Relaxed structures: amorphous Zr48Al31Hf21 oxide

A learned potential made each cell by melting and quenching, and DFT then relaxed it at 0 K.

A cell of the glass, with its volume free (Al10Hf7O63Zr17), relaxed in r2SCAN+rVV10:
97
Lattice="10.6572 0 0 0 10.6572 0 0 0 10.6572" pbc="T T T"
Hf 7.786 10.419 0.039
Zr 9.04 7.308 0.176
Zr 0.011 3.3 0.275
Zr 4.89 4.133 0.816
Hf 4.163 0.444 0.89
O 1.21 5.059 0.946
O 5.317 2.117 1.131
O 10.605 7.818 1.148
O 8.994 3.887 1.226
O 3.647 9.064 1.242
Zr 1.512 8.997 1.33
O 2.271 0.423 1.433
O 7.952 6.284 1.542
O 8.065 8.925 1.539
O 7.814 0.795 1.836
O 5.625 7.658 1.803
O 0.434 2.383 1.912
O 3.686 4.887 2.534
Al 1.944 5.405 2.536
Al 1.181 1.041 2.62
O 6.173 4.015 2.642
Al 7.226 7.528 2.556
O 0.116 10.256 2.62
O 4.906 0.3 2.848
Hf 8.208 4.646 2.83
O 2.106 7.252 2.784
Zr 6.424 1.84 2.943
Zr 4.268 8.35 3.141
Zr 8.787 10.14 3.198
O 1.045 4.554 3.803
O 2.685 9.573 3.764
O 6.803 6.216 3.933
O 7.969 8.444 3.923
O 2.16 1.505 4.046
O 8.121 2.937 4.012
O 9.356 5.814 4.046
O 7.364 0.525 4.301
Zr 4.962 5.112 4.269
O 4.137 6.91 4.545
Zr 3.909 0.416 4.703
O 5.105 2.205 4.71
O 5.12 9.268 4.724
Zr 1.622 8.066 4.771
O 10.465 8.698 5.036
Al 0.019 5.333 5.136
Al 8.316 1.686 5.275
Zr 1.792 3.115 5.256
O 9.659 0.587 5.425
Hf 8.246 7.106 5.432
O 3.255 4.458 5.489
O 1.492 6.286 5.633
O 5.756 4.538 6.098
O 0.138 3.875 6.219
Al 5.724 2.796 6.261
O 2.621 8.681 6.413
Al 9.952 9.777 6.372
O 9.65 6.119 6.482
O 4.299 0.051 6.616
Hf 4.799 8.515 6.58
O 7.406 2.252 6.662
O 6.663 7.137 6.713
O 2.37 2.093 6.838
Al 2.784 5.698 6.839
O 8.644 8.681 6.809
O 4.231 6.672 7.212
O 6.268 9.5 7.626
O 0.363 10.001 7.773
O 5.133 2.371 7.853
O 7.714 4.779 7.865
Hf 9.856 4.798 8.028
Zr 5.741 5.53 8.121
O 1.703 6.581 8.128
Al 7.427 8.272 8.073
O 3.399 4.59 8.191
Zr 5.195 0.348 8.467
Zr 1.967 8.551 8.451
Zr 2.701 2.634 8.732
Hf 7.388 2.911 8.716
O 3.966 8.979 8.665
O 0.977 4.194 9.062
O 9.272 3.145 9.175
O 6.313 7.22 9.197
Al 0.269 0.265 9.349
O 6.99 1.035 9.3
O 9.755 6.145 9.448
O 8.33 8.769 9.548
O 3.657 0.981 9.634
O 1.054 1.79 9.592
O 6.123 4.077 9.779
Zr 2.33 5.534 9.9
O 1.227 9.633 10.072
O 9.516 0.496 10.292
O 2.523 7.56 10.345
O 4.418 5.904 10.4
Zr 4.685 7.942 10.431
O 5.625 9.948 10.52
O 3.204 3.579 10.614

A cell of the glass, with its volume free (Al12Hf7O66Zr17), relaxed in r2SCAN+rVV10:
102
Lattice="10.6775 0 0 0 10.6775 0 0 0 10.6775" pbc="T T T"
O 0.554 6.75 0.045
Zr 0.304 8.872 0.131
O 3.312 10.198 0.406
Zr 10.075 1.47 0.546
O 4.257 3.803 0.481
Zr 5.178 5.693 0.776
Zr 7.267 8.353 0.827
O 3.194 6.37 0.856
O 6.415 10.355 0.901
Hf 6.867 2.004 1.145
O 9.286 8.642 1.107
Hf 8.992 4.905 1.233
O 7.203 3.987 1.355
O 0.45 10.67 1.424
O 5.477 7.613 1.625
O 10.235 3.135 1.771
O 8.113 6.566 1.938
Zr 3.753 0.424 2.048
O 0.987 8.22 2.125
O 2.538 2.12 2.179
Al 3.715 3.524 2.182
O 8.27 1.161 2.381
O 5.19 2.088 2.451
O 10.375 5.679 2.581
O 2.253 4.535 2.714
O 4.753 4.944 2.735
Hf 2.117 6.57 2.791
Al 0.85 9.824 2.871
Zr 9.574 7.507 3.062
O 7.544 8.852 3.212
Zr 1.002 3.02 3.331
O 4.82 10.064 3.406
O 2.411 10.294 3.36
Hf 5.585 8.21 3.48
O 3.579 7.606 3.698
O 10.094 9.636 3.897
Zr 8.063 0.054 4.001
Al 5.469 2.244 4.219
O 0.945 6.889 4.344
Al 5.184 5.139 4.435
O 3.798 2.667 4.521
O 6.183 6.578 4.503
O 6.292 3.743 4.584
O 0.773 1.439 4.682
O 9.208 3.983 4.836
O 6.424 0.949 4.907
O 8.922 6.971 4.907
Zr 3.38 9.36 5.031
O 1.07 3.947 5.15
O 9.208 0.865 5.365
Zr 10.491 5.617 5.429
Al 0.048 10.56 5.402
O 5.488 8.943 5.568
O 1.445 9.461 5.592
Al 7.643 3.977 5.656
O 4.086 5.208 5.774
Zr 7.157 7.436 6.139
O 3.764 0.34 6.165
Zr 10.124 2.64 6.283
Zr 3.233 2.415 6.404
O 7.724 9.44 6.503
O 7.37 5.364 6.638
O 3.2 7.936 6.607
O 8.02 2.721 6.741
Zr 5.808 0.093 6.787
O 0.331 6.904 6.916
O 5.102 2.183 7.202
O 10.472 10.14 7.185
O 10.246 4.542 7.3
O 1.348 2.019 7.384
Zr 1.412 8.508 7.439
Hf 3.908 6.177 7.468
O 5.733 7.009 7.58
O 3.148 3.947 7.92
O 8.387 7.243 7.962
O 9.7 1.807 8.115
O 7.222 0.579 8.332
Hf 8.776 9.306 8.258
Al 0.372 0.689 8.522
Al 8.007 2.221 8.474
Hf 7.051 5.672 8.68
Zr 10.441 5.996 8.747
O 2.35 6.853 8.735
O 4.849 10.226 8.666
O 1.78 10.1 8.845
Al 1.82 3.014 8.941
O 6.878 3.624 8.893
O 10.468 8.187 8.927
Zr 4.842 3.173 9.138
O 3.215 1.833 9.219
O 4.947 5.304 9.221
Al 3.326 0.081 9.43
O 1.249 4.565 9.632
O 7.312 9.11 9.617
O 9.92 10.453 9.763
Al 6.243 10.605 9.773
O 0.792 1.898 9.925
O 8.916 5.261 9.895
O 5.637 1.606 10.269
Al 2.076 6.003 10.263
O 8.322 2.002 10.374
O 6.712 6.637 10.432

A cell of the glass, with its volume free (Al10Hf8O63Zr16), relaxed in r2SCAN+rVV10:
97
Lattice="10.5868 0 0 0 10.5868 0 0 0 10.5868" pbc="T T T"
O 4.45 6.773 0.266
Al 9.374 8.86 0.251
O 4.41 1.481 0.431
Zr 0.933 4.155 0.492
O 8.141 10.121 0.579
O 4.381 9.577 0.672
Zr 7.042 3.566 0.755
Zr 1.712 9.664 0.783
Zr 9.434 1.14 0.886
O 1.885 5.968 0.921
O 2.566 3.104 1.046
O 9.997 5.52 0.999
O 8.306 7.537 1.005
Hf 6.238 0.037 1.103
O 0.105 8.423 1.406
O 10.113 3.023 1.619
O 7.511 1.711 1.824
O 5.354 3.393 1.826
Zr 4.547 7.937 1.901
O 2.261 0.594 2.135
O 2.493 8.195 2.278
O 6.355 8.933 2.347
Zr 0.77 6.775 2.404
O 10.241 0.376 2.483
Zr 3.771 2.04 2.456
O 7.642 4.574 2.656
O 5.843 6.413 2.657
Hf 7.821 6.892 2.756
O 5.391 0.825 2.855
O 0.996 4.801 3.287
Zr 9.621 3.936 3.365
O 3.617 4.082 3.435
Hf 5.534 4.607 3.474
Al 6.971 1.693 3.582
O 9.532 6.157 3.607
Zr 1.036 0.696 3.889
O 4.413 8.148 3.948
O 8.197 8.227 4.24
O 0.44 2.587 4.35
O 7.439 0.24 4.413
O 8.503 2.493 4.384
O 1.069 7.688 4.358
O 2.963 1.905 4.509
O 5.947 2.832 4.484
Al 2.753 8.409 4.495
Hf 6.218 9.15 4.522
O 2.528 10.112 4.616
Zr 2.103 3.851 4.759
O 10.253 10.222 5.187
O 5.734 5.199 5.367
Zr 9.97 8.17 5.367
Al 3.582 0.673 5.739
O 5.061 10.272 5.706
Hf 8.762 0.871 5.857
O 2.951 5.321 5.926
O 6.193 7.817 5.936
O 3.229 7.993 6.188
Hf 5.992 3.357 6.454
Hf 4.781 6.621 6.531
O 4.752 1.792 6.825
O 1.625 3.202 6.773
O 9.351 6.771 6.757
O 7.813 9.989 6.837
O 7.825 4.276 6.94
O 2.313 0.278 6.995
O 7.368 1.921 7.215
O 0.641 8.335 7.235
O 10.03 1.672 7.362
Zr 6.082 0.179 7.533
Al 8.026 5.914 7.504
O 4.81 4.602 7.624
Zr 2.677 4.572 7.834
Zr 2.577 8.861 7.897
O 6.499 6.514 8.078
Zr 1.434 1.579 8.248
Al 10.522 6.982 8.194
Zr 8.988 3.133 8.32
O 4.386 9.73 8.298
O 3.748 6.799 8.373
O 1.268 5.882 8.741
O 3.031 2.643 8.8
O 9.134 5.278 8.836
O 0.307 3.04 9.461
Hf 5.385 5.606 9.477
O 9.556 7.667 9.509
O 6.063 0.332 9.61
O 2.381 0.2 9.654
Al 4.201 0.097 9.828
O 3.349 4.795 9.843
O 5.594 3.599 9.901
O 2.146 8.236 9.878
O 8.288 2.511 10.047
Al 2.74 6.552 10.021
Al 3.88 3.078 10.309
Al 8.84 6.223 10.412
O 10.514 10.365 10.383
O 7.193 5.455 10.57

A cell of the glass, with its volume free (Al10Hf8O65Zr17), relaxed in r2SCAN+rVV10:
100
Lattice="10.651 0 0 0 10.651 0 0 0 10.651" pbc="T T T"
O 10.296 0.663 0.008
O 6.294 8.053 0.038
Zr 7.526 6.169 0.139
Al 4.789 9.342 0.13
O 7.321 2.171 0.339
O 3.462 10.576 0.278
O 0.167 4.615 0.396
O 5.751 5.196 0.502
O 2.555 6.244 0.46
Al 3.734 1.549 0.859
O 8.234 9.848 1.002
O 3.808 8.243 1.178
O 8.135 4.631 1.314
Hf 8.726 1.114 1.404
Hf 1.721 7.957 1.396
O 2.088 1.877 1.467
O 10.039 2.65 1.589
O 8.29 7.293 1.576
O 10.512 8.846 1.559
Hf 6.285 3.571 1.681
Zr 4.294 6.136 1.692
O 5.125 1.838 1.934
Al 6.999 8.574 1.902
O 5.764 9.86 2.209
Hf 10.017 4.572 2.293
O 0.488 6.515 2.298
O 4.296 4.229 2.443
O 5.666 7.327 2.58
O 2.13 9.455 2.731
O 7.575 1.494 2.99
Zr 9.622 7.855 3.099
Hf 1.834 0.724 3.221
O 2.902 6.922 3.195
Zr 4.15 8.873 3.234
O 10.343 0.643 3.251
Al 5.744 0.804 3.335
O 6.654 4.137 3.489
O 3.965 0.201 3.612
O 0.942 4.477 3.632
O 7.878 8.706 3.669
O 9.18 5.944 3.761
Al 1.413 6.255 3.973
Al 4.165 3.454 4.063
O 9.304 3.35 4.238
O 2.649 2.446 4.289
O 0.54 7.965 4.494
Hf 8.958 1.265 4.607
O 5.326 2.171 4.654
O 6.757 0.088 4.848
Zr 7.8 4.898 4.836
O 1.735 0.268 5.242
O 4.187 4.773 5.184
O 4.88 8.553 5.171
O 6.74 6.543 5.312
Zr 0.398 3.827 5.516
Zr 6.982 8.596 5.504
O 1.357 5.676 5.696
O 9.478 10.248 5.84
Al 2.602 1.679 5.9
O 10.503 1.92 6.002
Zr 0.637 9.354 6.04
Zr 6.006 1.3 6.369
O 8.058 1.833 6.467
O 6.74 4.189 6.514
O 9.375 4.816 6.62
Zr 5.128 5.593 6.646
O 1.996 3.087 6.833
O 3.981 1.4 7.02
O 8.307 8.017 6.997
O 3.371 6.834 7.098
O 0.391 7.663 7.146
Al 1.69 6.451 7.209
Hf 4.279 8.632 7.166
O 2.479 9.476 7.152
O 6.064 9.925 7.159
Zr 9.656 0.884 7.683
O 5.88 7.426 7.724
Zr 9.435 6.613 7.847
Zr 8.005 3.548 7.973
O 4.506 4.438 8.125
O 0.316 10.13 8.165
O 6.514 2.165 8.325
Hf 3.349 2.917 8.451
O 0.823 5.804 8.604
O 9.69 2.612 8.777
Zr 6.984 8.917 8.831
O 8.448 10.318 8.831
O 8.127 5.277 8.995
O 4.059 8.968 9.134
O 1.922 1.41 9.213
Zr 2.274 10.087 9.156
O 8.775 7.691 9.557
O 2.196 3.771 9.838
Al 6.124 1.494 9.876
O 5.998 10.428 9.944
O 4.533 2.269 10.094
Al 1.479 5.312 10.139
O 1.221 8.673 10.165
Zr 9.855 9.377 10.326
Zr 0.661 2.521 10.588
